Relaxed point defects in YSi2 (P6/mmm)

Each is one defect in a periodic cell, named by the atoms that it adds and removes. Nearby atoms may have rearranged, and its site needn't be the most stable one. Unless it was free, the lattice is the bulk crystal's, which may come from another functional.

In in place of one Y atom (InSi32Y15), relaxed in PBEsol:
48
Lattice="-6.1 3.5218 -7.7837 2.0333 -10.5655 0 4.0667 -21.1311 15.5673" pbc="T T T"
Si -4.063 -4.685 -5.879
Si -4.067 -2.348 -5.814
Y -2.033 -3.522 -3.892
Y -4.069 -0.004 -3.892
Si -2.033 -12.913 -1.97
Si -2.036 -8.216 -1.957
Si -2.037 -5.868 -1.966
Si -4.063 -4.698 -1.966
Si -0.019 -9.381 -1.933
Si -2.041 -1.182 -1.905
Y -2.062 -10.569 0
Y -0.011 -7.017 0
Y -2.048 -3.547 0
In 0 0 0
Si 2.03 -12.924 1.905
Si -0.008 -11.748 1.905
Si -0.019 -9.381 1.933
Si -0.004 -16.434 1.966
Si -2.03 -15.264 1.966
Si -2.033 -12.913 1.97
Si -2.036 -8.216 1.957
Si 0 -4.695 1.97
Y 0 -14.087 3.892
Y -2.036 -10.57 3.892
Y 2.033 -10.566 3.886
Y 0.002 -7.039 3.892
Si 0 -23.48 5.814
Si 2.036 -19.959 5.827
Si 2.033 -15.262 5.814
Si 2.03 -12.911 5.818
Si 0.004 -11.741 5.818
Si 0.019 -18.794 5.851
Si 0.008 -16.427 5.879
Si -2.03 -15.25 5.879
Y 0.011 -21.157 7.784
Y 2.062 -17.606 7.784
Y 0.015 -14.062 7.784
Y 2.033 -10.566 7.784
Si 2.041 -26.993 9.688
Si 4.063 -23.476 9.749
Si 2.037 -22.307 9.749
Si 2.036 -19.959 9.741
Si 0.019 -18.794 9.717
Si 2.033 -15.262 9.754
Y 4.067 -21.131 11.681
Y 2.036 -17.605 11.675
Si 4.067 -25.826 13.597
Si 4.063 -23.49 13.663

In in place of one Si atom (InSi31Y16), relaxed in PBEsol:
48
Lattice="-6.1 3.5218 -7.7837 2.0333 -10.5655 0 4.0667 -21.1311 15.5673" pbc="T T T"
In -4.067 -4.696 -5.838
Si -4.016 -2.195 -5.838
Y -2.015 -10.566 -3.872
Si -2.031 -12.903 -1.959
Si -2.055 -5.857 -1.999
Si -4.085 -4.685 -2.046
Si -0.008 -9.399 -1.933
Si -2.027 -8.206 -1.944
Si -2.009 -1.188 -1.946
Y -2.023 -10.581 -0.019
Y -4.06 -7.005 -0.028
Y -0.097 -6.988 -0.044
Y -2.064 -3.547 -0.028
Y -0.011 -0.121 -0.021
Si -0.075 -16.392 1.946
Si -2.076 -15.237 1.946
Si 2.023 -13.01 1.946
Si -2.08 -12.9 1.946
Si 0.009 -11.846 1.946
Si -0.108 -9.512 1.946
Si -1.993 -8.15 1.946
Si -0.039 -4.765 1.946
Y 0.01 -21.147 3.911
Y -2.027 -17.57 3.92
Y 1.936 -17.553 3.935
Y -0.031 -14.113 3.92
Y 2.023 -10.687 3.912
Si 2.025 -19.964 5.825
Si 0.006 -18.772 5.836
Si 2.027 -15.273 5.836
Si 2.056 -12.926 5.838
Si 0.024 -11.753 5.838
Si 0.002 -23.468 5.851
Si -0.022 -16.423 5.891
Si -2.052 -15.251 5.938
Y 0.018 -21.132 7.764
Y 2.032 -17.609 7.76
Y 0.1 -14.017 7.763
Si 2.167 -27.078 9.73
Si 4.145 -23.422 9.73
Si 2.13 -22.26 9.73
Si 1.999 -19.924 9.73
Si -0.057 -18.834 9.73
Si 2.049 -15.187 9.73
Y 4.066 -28.174 11.699
Y 2.133 -24.583 11.696
Si 4.06 -25.838 13.623
Si 4.089 -23.492 13.621
